Relaxed surfaces of Zn3In4Te9 (C2)

Miller indices refer to the conventional cell with roughly a = 13.8 Å, b = 6.1 Å, c = 13.1 Å, beta = 108.7°. A slab's termination, or an adsorbate's site, needn't be the most stable one. Unless it was free, the lattice is the bulk crystal's, which may come from another functional.

A (20-1) slab (16 In, 36 Te and 12 Zn atoms), relaxed in r2SCAN+rVV10 with the first 26 atoms held:
64
Lattice="12.2989 0 0 3.0747 12.7587 0 0 0 27.745" pbc="T T F"
Te 7.8 10.192 11.5
Te 13.949 10.192 11.5
In 2.983 5.265 11.699
In 9.133 5.265 11.699
Te 1.432 0.259 12.203
Te 7.582 0.259 12.203
Zn 6.232 8.31 12.496
Zn 12.381 8.31 12.496
Te 4.681 3.438 12.983
Te 10.83 3.438 12.983
Te 7.53 6.362 13.67
Te 13.679 6.362 13.67
Zn 3.067 1.525 13.873
Zn 9.217 1.525 13.873
Te 4.455 9.446 14.075
Te 10.604 9.446 14.075
Te 7.756 12.369 14.762
Te 13.905 12.369 14.762
Zn 3.157 7.498 15.249
Zn 9.307 7.498 15.249
Te 1.432 2.79 15.542
Te 7.582 2.79 15.542
In 6.058 10.543 16.046
In 12.207 10.543 16.046
Te 4.725 5.616 16.245
Te 10.875 5.616 16.245
Te 13.916 7.72 7.26
Te 7.587 7.918 7.285
Te 10.824 10.958 7.935
Te 4.82 10.735 8.048
Zn 3.09 12.447 8.413
Te 4.543 1.23 8.734
Te 10.555 1.342 8.888
Zn 6.665 6.335 8.983
Zn 12.719 6.369 9.011
In 9.095 9.217 9.165
In 2.898 8.97 9.284
Te 1.635 4.116 9.492
Te 7.782 4.065 9.541
In 12.129 11.885 10.125
In 6.265 12.108 10.179
Te 10.82 7.247 10.544
Te 4.743 7.169 10.571
In 6.021 2.2 10.832
In 12.32 2.318 10.928
In 12.32 0.728 16.821
In 6.02 0.854 16.91
Te 7.764 8.577 17.209
Te 13.948 8.623 17.168
In 3.186 3.707 17.57
In 9.058 3.917 17.617
Te 10.831 11.74 18.19
Te 4.739 11.701 18.264
In 12.101 6.832 18.471
In 6.037 6.599 18.573
Zn 9.673 9.475 18.743
Zn 3.561 9.444 18.751
Te 10.552 1.695 18.858
Te 4.544 1.829 19.01
Zn 12.307 3.353 19.341
Te 1.733 5.071 19.701
Te 7.759 4.851 19.807
Te 4.512 7.879 20.451
Te 10.844 8.104 20.495

A (20-1) slab (16 In, 36 Te and 12 Zn atoms), relaxed in r2SCAN+rVV10:
64
Lattice="6.1494 0 0 0 25.5174 0 0 0 27.745" pbc="T T F"
Te 1.702 7.571 7.215
Te 4.448 20.727 7.343
Te 4.635 10.948 7.855
Te 1.732 23.537 8.099
Zn 0.006 25.254 8.524
Te 1.363 14.026 8.689
Te 4.386 1.394 8.969
Zn 0.386 6.456 9
In 2.889 9.228 9.035
Zn 3.533 19.059 9.027
In 6.001 21.691 9.339
Te 4.683 16.803 9.448
Te 1.58 4.127 9.524
In 6.068 12.004 9.933
In 3.049 24.773 10.348
Te 4.666 7.306 10.545
Te 1.63 19.895 10.638
In 2.924 14.866 10.726
In 6.145 2.46 11.084
Te 1.613 10.214 11.358
Te 4.791 22.962 11.553
In 2.993 5.343 11.686
In 6.012 17.839 11.661
Te 4.465 12.981 12.112
Te 1.368 0.302 12.282
Zn 0.093 8.376 12.475
Zn 3.166 21.089 12.556
Te 1.629 16.142 12.947
Te 4.6 3.517 13.106
Te 1.352 6.377 13.645
Te 4.475 19.091 13.626
Zn 6.099 14.239 13.705
Zn 3.025 1.568 14.04
Te 4.427 9.431 14.1
Te 1.4 22.234 14.119
Te 1.525 12.291 14.639
Te 4.704 25.183 14.798
Zn 0.091 20.237 15.189
Zn 3.168 7.431 15.27
Te 4.443 15.506 15.463
Te 1.39 2.827 15.633
In 6.068 10.464 16.059
In 2.938 23.486 16.084
Te 1.716 18.364 16.192
Te 4.687 5.594 16.387
In 3.071 13.348 16.661
In 5.999 0.942 17.019
Te 4.705 21.43 17.107
Te 1.591 8.502 17.2
In 6.124 16.553 17.397
In 2.993 3.804 17.812
Te 4.654 11.681 18.221
Te 1.608 24.522 18.297
In 2.926 19.634 18.406
In 5.964 6.58 18.71
Zn 3.461 9.352 18.745
Zn 0.458 22.267 18.718
Te 1.312 14.414 18.776
Te 4.438 1.782 19.056
Zn 3.081 16.071 19.221
Te 4.807 17.788 19.646
Te 1.56 4.86 19.89
Te 1.374 20.599 20.402
Te 4.776 8.237 20.53

A (20-1) slab (8 In, 18 Te and 6 Zn atoms), relaxed in r2SCAN+rVV10 with the first 12 atoms held:
32
Lattice="6.1494 0 0 3.0747 12.7587 0 0 0 27.5429" pbc="T T F"
Te 7.8 10.192 11.5
In 2.983 5.265 11.699
Te 1.432 0.259 12.203
Zn 6.232 8.31 12.496
Te 4.681 3.438 12.983
Te 7.53 6.362 13.67
Zn 3.067 1.525 13.873
Te 4.455 9.446 14.075
Te 7.756 12.369 14.762
Zn 3.157 7.498 15.249
Te 1.432 2.79 15.542
In 6.058 10.543 16.046
Te 7.611 7.901 7.221
Te 4.809 10.721 7.948
Zn 3.105 12.449 8.35
Te 4.438 1.363 8.803
Zn 6.611 6.325 8.914
In 2.89 8.963 9.288
Te 1.663 4.088 9.438
In 6.118 11.985 10.202
Te 4.747 7.168 10.515
In 6.171 2.341 10.952
Te 4.688 5.602 16.22
In 6.057 0.861 16.936
Te 7.732 8.55 17.141
In 3.05 3.779 17.691
Te 4.686 11.711 18.175
In 5.988 6.576 18.559
Zn 3.525 9.434 18.657
Te 4.547 1.842 18.963
Te 1.546 4.809 19.733
Te 4.576 7.989 20.401

A (42-3) slab (20 In, 45 Te and 15 Zn atoms), relaxed in r2SCAN+rVV10 with the first 16 atoms held:
80
Lattice="13.124 0 0 0.0829 18.4458 0 0 0 23.4968" pbc="T T F"
Te 9.397 5.699 11.52
Te 2.218 7.713 11.515
In 1.538 14.344 11.642
Te 12.489 16.117 11.649
In 5.866 1.96 11.727
In 11.691 4.1 11.745
Zn 4.416 6.307 11.736
Zn 10.244 8.208 11.744
In 8.801 12.307 11.734
Te 6.64 14.102 11.676
Te 11.096 1.364 11.83
Te 5.258 17.726 11.762
Te 3.62 3.717 11.871
Te 8.006 9.624 11.948
Zn 2.906 10.23 11.879
Te 0.71 11.698 11.982
Te 2.428 7.475 6.664
Te 9.57 5.453 6.822
Te 10.884 1.598 7.2
Te 3.678 3.583 7.208
Te 7.983 9.811 7.191
Te 0.71 11.851 7.228
Te 12.383 15.627 7.224
Te 6.583 13.602 7.32
Te 4.955 17.983 7.309
In 2.472 9.888 7.806
Zn 11.368 4.075 7.914
Zn 4.113 6.114 7.932
In 9.819 7.922 7.867
Zn 5.488 1.908 8.032
In 6.939 16.168 7.956
In 12.859 18.131 7.963
Te 10.094 12.851 9.304
Te 2.942 14.851 9.305
Te 7.34 2.908 9.501
In 2.17 3.08 9.493
Te 0.077 4.939 9.496
In 6.647 9.187 9.504
In 12.423 11.321 9.539
Zn 5.176 13.482 9.498
Zn 11.137 15.278 9.481
In 9.434 1.044 9.59
Te 5.981 6.464 9.627
Zn 3.735 17.329 9.637
Te 11.867 8.52 9.656
Te 4.358 10.858 9.691
Te 8.872 16.796 9.809
Te 1.469 0.411 9.903
Te 8.792 17.051 13.612
Te 1.547 0.61 13.664
Te 5.913 6.95 13.842
In 0.696 7.16 13.809
Te 11.681 9.006 13.824
Te 4.524 10.523 13.943
In 5.133 13.215 13.867
In 10.982 15.344 13.905
Zn 9.528 1.188 14.013
In 8.068 5.071 13.952
Te 10.496 12.589 13.98
Te 2.97 15.05 13.995
Zn 3.874 17.752 14.027
Te 7.191 2.422 14.159
Zn 2.158 3.138 14.163
Te 13.015 4.516 14.188
In 12.739 0.017 15.5
In 3.963 5.97 15.537
Zn 2.502 10.4 15.518
In 6.937 16.399 15.517
In 9.707 8.141 15.608
Zn 8.527 12.12 15.569
Zn 1.206 14.056 15.638
Te 10.778 1.673 16.226
Te 3.65 3.425 16.244
Te 2.026 7.857 16.219
Te 9.5 5.522 16.263
Te 6.594 13.736 16.271
Te 12.448 15.795 16.284
Te 4.992 18.043 16.314
Te 0.805 11.831 16.644
Te 8.007 9.924 16.674

A (100) slab (8 In, 18 Te and 6 Zn atoms), relaxed in r2SCAN+rVV10:
32
Lattice="6.1494 0 0 0 13.0816 0 0 0 25.6835" pbc="T T F"
Te 4.587 4.437 6.997
Te 4.62 0.147 7.177
Te 4.67 8.624 7.276
Zn 3.469 2.379 7.875
In 3.416 10.841 8.028
Te 1.613 6.753 9.245
In 5.873 4.692 9.374
Zn 6.013 8.723 9.502
In 6.072 0.146 9.62
Te 1.589 2.41 9.665
Te 1.443 10.91 9.933
In 2.948 6.657 11.713
Te 4.458 9.026 11.654
Te 4.409 0.025 11.838
Zn 3.126 2.314 11.911
Te 4.687 4.447 11.907
Zn 0.051 0.143 13.772
Te 1.335 2.432 13.846
Te 1.612 11.092 13.776
Te 1.383 6.514 14.03
In 6.023 8.883 13.971
Te 4.518 4.629 15.75
Te 4.663 0.047 16.019
In 2.997 2.311 16.064
Zn 2.938 6.816 16.181
In 2.798 10.847 16.31
Te 4.687 8.786 16.439
In 0.342 4.698 17.656
Zn 0.394 0.079 17.809
Te 1.595 6.915 18.407
Te 1.546 2.311 18.507
Te 1.513 11.102 18.687
